Relaxed structures: P42/mmc PtS(101) on Fm-3m SnTe(100)

4 cells of PtS(101) on 5 of SnTe(100), with [12-1] along [01-3]; the film is strained by +1.9% and +0.7% in the plane and −1.2% along its normal. The learned potential PET-MAD placed the film on the substrate, for up to three pairs of terminations. DFT then relaxed up to 6 Å on each side of the interface, with the rest of the substrate held and the rest of the film rigid, and the same atoms of each slab alone.

The interface (64 Pt, 64 S, 35 Sn and 35 Te atoms), relaxed in r2SCAN+rVV10:
198
Lattice="4.4811 8.9622 0 -8.9622 4.4811 0 0 0 57.6" pbc="T T F"
Te -2.251 2.232 6.862
Te -6.732 6.713 6.862
Te -2.25 6.714 6.862
Te 2.231 6.714 6.862
Te -2.251 11.195 6.862
Sn 0 0.02 6.966
Sn -4.481 4.501 6.966
Sn 0 4.501 6.966
Sn -4.481 8.982 6.966
Sn 0 8.982 6.966
Sn -2.249 2.244 9.884
Te -4.497 4.472 9.949
Te -0.016 4.472 9.949
Sn -6.73 6.725 9.884
Sn -2.249 6.725 9.884
Sn 2.232 6.725 9.884
Te -4.497 8.953 9.949
Te -0.016 8.953 9.949
Te 4.465 8.953 9.949
Sn -2.249 11.206 9.884
Sn 0 0 13.183
Te -2.24 2.24 13.183
Sn -4.481 4.481 13.183
Sn 0 4.481 13.183
Te -6.722 6.722 13.183
Te -2.24 6.722 13.183
Te 2.24 6.722 13.183
Sn -4.481 8.962 13.183
Sn 0 8.962 13.183
Te -2.24 11.203 13.183
Te 0 0 16.352
Sn -2.24 2.24 16.352
Te -4.481 4.481 16.352
Te 0 4.481 16.352
Sn -6.722 6.722 16.352
Sn -2.24 6.722 16.352
Sn 2.24 6.722 16.352
Te -4.481 8.962 16.352
Te 0 8.962 16.352
Sn -2.24 11.203 16.352
Sn 0 0 19.52
Te -2.24 2.24 19.52
Sn -4.481 4.481 19.52
Sn 0 4.481 19.52
Te -6.722 6.722 19.52
Te -2.24 6.722 19.52
Te 2.24 6.722 19.52
Sn -4.481 8.962 19.52
Sn 0 8.962 19.52
Te -2.24 11.203 19.52
Sn -6.731 6.754 22.608
Te 0.012 8.998 22.575
Sn -2.219 11.238 22.589
Sn -2.23 2.216 22.695
Te -8.954 4.481 22.654
Te -4.458 4.495 22.683
Te 0.007 4.483 22.671
Sn 2.226 6.736 22.692
Te -4.487 8.983 22.696
Sn -2.171 6.794 22.765
Te -2.246 1.958 25.589
Te 2.233 6.891 25.617
Te -1.902 6.889 25.773
Sn -3.922 4.329 25.945
Sn -4.255 8.665 26.368
Te -6.784 6.715 26.482
Sn 0.15 8.864 26.546
Te -1.659 11.436 26.647
Sn -4.334 13.138 26.602
Sn 0.547 4.707 26.784
S -3.204 3.844 28.534
S -4.271 7.205 28.599
S 2.466 9.447 28.562
S -5.426 10.496 28.602
Pt -5.285 3.042 29.15
Pt -6.384 6.596 29.121
Pt 1.417 5.356 29.191
Pt 0.403 8.746 29.153
Pt -1.379 2.578 29.315
Pt -4.717 12.644 29.314
Pt -2.498 5.918 29.352
Pt -3.609 9.268 29.415
S 0.505 1.367 29.92
S -1.69 8.03 29.923
S -0.642 4.683 29.963
S -2.856 11.379 29.965
S -4.792 3.299 31.417
S -5.914 6.659 31.423
S 1.941 5.543 31.51
S 0.827 8.892 31.482
Pt -4.079 5.402 32.146
Pt -2.961 2.045 32.17
Pt -0.161 4.843 32.208
Pt -7.994 5.97 32.181
Pt 2.653 7.644 32.21
Pt -1.256 8.187 32.187
Pt -5.192 8.756 32.189
Pt -2.394 11.569 32.197
S -1.13 0.799 32.912
S -2.266 4.146 32.911
S -3.365 7.49 32.905
S -4.486 10.858 32.923
S 0.274 4.981 34.464
S -7.568 6.101 34.464
S -0.847 8.341 34.464
S -1.967 11.702 34.464
Pt -0.701 0.926 35.184
Pt -1.821 4.287 35.184
Pt -5.741 4.84 35.187
Pt 0.98 7.08 35.187
Pt -2.941 7.648 35.184
Pt -6.862 8.201 35.187
Pt -0.14 10.441 35.187
Pt -4.061 11.009 35.184
S -3.913 3.583 35.904
S 2.808 5.824 35.904
S -5.033 6.944 35.904
S 1.688 9.185 35.904
S -0.245 1.073 37.45
S -1.366 4.434 37.45
S -2.486 7.795 37.45
S -3.606 11.156 37.45
Pt 0.461 3.173 38.173
Pt -3.46 3.741 38.169
Pt -7.381 4.293 38.173
Pt -0.659 6.534 38.173
Pt -4.58 7.102 38.169
Pt 2.141 9.342 38.169
Pt -1.779 9.895 38.173
Pt -5.701 10.462 38.169
S -5.552 3.037 38.89
S 1.169 5.277 38.89
S -6.673 6.397 38.89
S 0.049 8.638 38.89
S -3.005 3.888 40.436
S -4.125 7.248 40.436
S 2.596 9.489 40.436
S -5.245 10.609 40.436
Pt -1.178 2.627 41.158
Pt -5.099 3.194 41.155
Pt 1.622 5.435 41.155
Pt -2.298 5.987 41.158
Pt -6.22 6.555 41.155
Pt 0.502 8.796 41.155
Pt -3.419 9.348 41.158
Pt -4.539 12.709 41.158
S 0.65 1.37 41.876
S -0.47 4.731 41.876
S -1.59 8.092 41.876
S -2.711 11.452 41.876
S -4.644 3.341 43.422
S 2.077 5.582 43.422
S -5.764 6.702 43.422
S 0.957 8.943 43.422
Pt -2.817 2.08 44.144
Pt -0.017 4.888 44.141
Pt -3.938 5.441 44.144
Pt -7.859 6.009 44.141
Pt 2.784 7.682 44.144
Pt -1.137 8.249 44.141
Pt -5.058 8.802 44.144
Pt -2.258 11.61 44.141
S -0.989 0.824 44.862
S -2.109 4.184 44.862
S -3.23 7.545 44.862
S -4.35 10.906 44.862
S 0.41 5.033 46.407
S -7.432 6.154 46.407
S -0.711 8.394 46.407
S -1.831 11.755 46.407
Pt -0.558 0.975 47.129
Pt -1.678 4.336 47.129
Pt -5.604 4.895 47.118
Pt 1.118 7.135 47.118
Pt -2.799 7.697 47.129
Pt -6.724 8.255 47.118
Pt -0.003 10.496 47.118
Pt -3.919 11.058 47.129
S -3.775 3.637 47.796
S -4.896 6.998 47.796
S 1.826 9.239 47.796
S -6.016 10.359 47.796
S -0.135 1.124 49.41
S -1.256 4.484 49.41
S -2.376 7.845 49.41
S -3.496 11.206 49.41
Pt 0.612 3.239 50.023
Pt -3.405 3.764 50.002
Pt -7.23 4.359 50.023
Pt -0.508 6.599 50.023
Pt -4.525 7.125 50.002
Pt 2.196 9.365 50.002
Pt -1.629 9.96 50.023
Pt -5.646 10.485 50.002
S -5.423 3.094 50.76
S 1.299 5.335 50.76
S -6.543 6.455 50.76
S 0.179 8.696 50.76

The strained slab of P42/mmc PtS(101) alone (64 Pt and 64 S atoms), relaxed in r2SCAN+rVV10:
128
Lattice="4.4811 8.9622 0 -8.9622 4.4811 0 0 0 35.84" pbc="T T F"
S -3.162 3.854 6.834
S -4.282 7.215 6.834
S 2.439 9.455 6.834
S -5.403 10.575 6.834
Pt -1.373 2.583 7.606
Pt -5.165 3.185 7.575
Pt 1.557 5.426 7.575
Pt -2.493 5.944 7.606
Pt -6.285 6.546 7.575
Pt 0.437 8.787 7.575
Pt -3.613 9.305 7.606
Pt -4.734 12.665 7.606
S 0.515 1.345 8.18
S -0.605 4.706 8.18
S -1.725 8.067 8.18
S -2.846 11.428 8.18
S -4.77 3.312 9.755
S 1.951 5.552 9.755
S -5.891 6.672 9.755
S 0.831 8.913 9.755
Pt -2.918 2.062 10.384
Pt -0.133 4.856 10.448
Pt -4.038 5.423 10.384
Pt -7.974 5.977 10.448
Pt 2.683 7.663 10.384
Pt -1.253 8.217 10.448
Pt -5.158 8.784 10.384
Pt -2.373 11.578 10.448
S -1.106 0.798 11.162
S -2.226 4.159 11.162
S -3.346 7.52 11.162
S -4.467 10.881 11.162
S 0.28 4.984 12.725
S -7.562 6.104 12.725
S -0.84 8.345 12.725
S -1.961 11.705 12.725
Pt -0.695 0.93 13.444
Pt -1.815 4.291 13.444
Pt -5.735 4.843 13.447
Pt 0.986 7.084 13.447
Pt -2.935 7.651 13.444
Pt -6.855 8.204 13.447
Pt -0.134 10.444 13.447
Pt -4.055 11.012 13.444
S -3.907 3.586 14.165
S 2.815 5.827 14.165
S -5.027 6.947 14.165
S 1.694 9.188 14.165
S -0.239 1.077 15.711
S -1.359 4.437 15.711
S -2.48 7.798 15.711
S -3.6 11.159 15.711
Pt 0.467 3.176 16.433
Pt -3.454 3.744 16.43
Pt -7.374 4.296 16.433
Pt -0.653 6.537 16.433
Pt -4.574 7.105 16.43
Pt 2.147 9.345 16.43
Pt -1.773 9.898 16.433
Pt -5.695 10.466 16.43
S -5.546 3.04 17.151
S 1.175 5.281 17.151
S -6.667 6.401 17.151
S 0.055 8.641 17.151
S -2.999 3.891 18.697
S -4.119 7.252 18.697
S 2.602 9.492 18.697
S -5.239 10.613 18.697
Pt -1.172 2.63 19.419
Pt -5.093 3.198 19.416
Pt 1.628 5.438 19.416
Pt -2.292 5.991 19.419
Pt -6.214 6.559 19.416
Pt 0.508 8.799 19.416
Pt -3.412 9.352 19.419
Pt -4.533 12.712 19.419
S 0.656 1.373 20.137
S -0.464 4.734 20.137
S -1.584 8.095 20.137
S -2.704 11.456 20.137
S -4.638 3.345 21.683
S 2.083 5.585 21.683
S -5.758 6.705 21.683
S 0.963 8.946 21.683
Pt -2.811 2.083 22.405
Pt -0.011 4.892 22.402
Pt -3.931 5.444 22.405
Pt -7.853 6.012 22.402
Pt 2.79 7.685 22.405
Pt -1.131 8.253 22.402
Pt -5.052 8.805 22.405
Pt -2.252 11.613 22.402
S -0.983 0.827 23.123
S -2.103 4.188 23.123
S -3.224 7.549 23.123
S -4.344 10.909 23.123
S 0.416 5.037 24.668
S -7.426 6.157 24.668
S -0.705 8.397 24.668
S -1.825 11.758 24.668
Pt -0.552 0.978 25.389
Pt -1.672 4.339 25.389
Pt -5.598 4.898 25.379
Pt 1.124 7.138 25.379
Pt -2.793 7.7 25.389
Pt -6.718 8.259 25.379
Pt 0.004 10.499 25.379
Pt -3.913 11.061 25.389
S -3.769 3.641 26.057
S -4.889 7.002 26.057
S 1.832 9.242 26.057
S -6.01 10.362 26.057
S -0.129 1.127 27.671
S -1.25 4.488 27.671
S -2.37 7.848 27.671
S -3.49 11.209 27.671
Pt 0.618 3.242 28.283
Pt -3.399 3.767 28.263
Pt -7.224 4.362 28.283
Pt -0.502 6.603 28.283
Pt -4.519 7.128 28.263
Pt 2.202 9.368 28.263
Pt -1.622 9.963 28.283
Pt -5.639 10.489 28.263
S -5.416 3.098 29.021
S 1.305 5.338 29.021
S -6.537 6.458 29.021
S 0.185 8.699 29.021
